Relaxed crystal structures

KTlGeTe5 (I4/mcm), relaxed in r2SCAN+rVV10:
{"group": "I4/mcm", "cell": {"a": 8.363, "c": 15.011}, "sites": [["K", "4a", 0, 0, 0.25], ["Tl", "4c", 0, 0, 0], ["Ge", "4b", 0, 0.5, 0.25], ["Te", "4d", 0, 0.5, 0], ["Te", "16l", 0.1772, 0.6772, 0.1426]]}
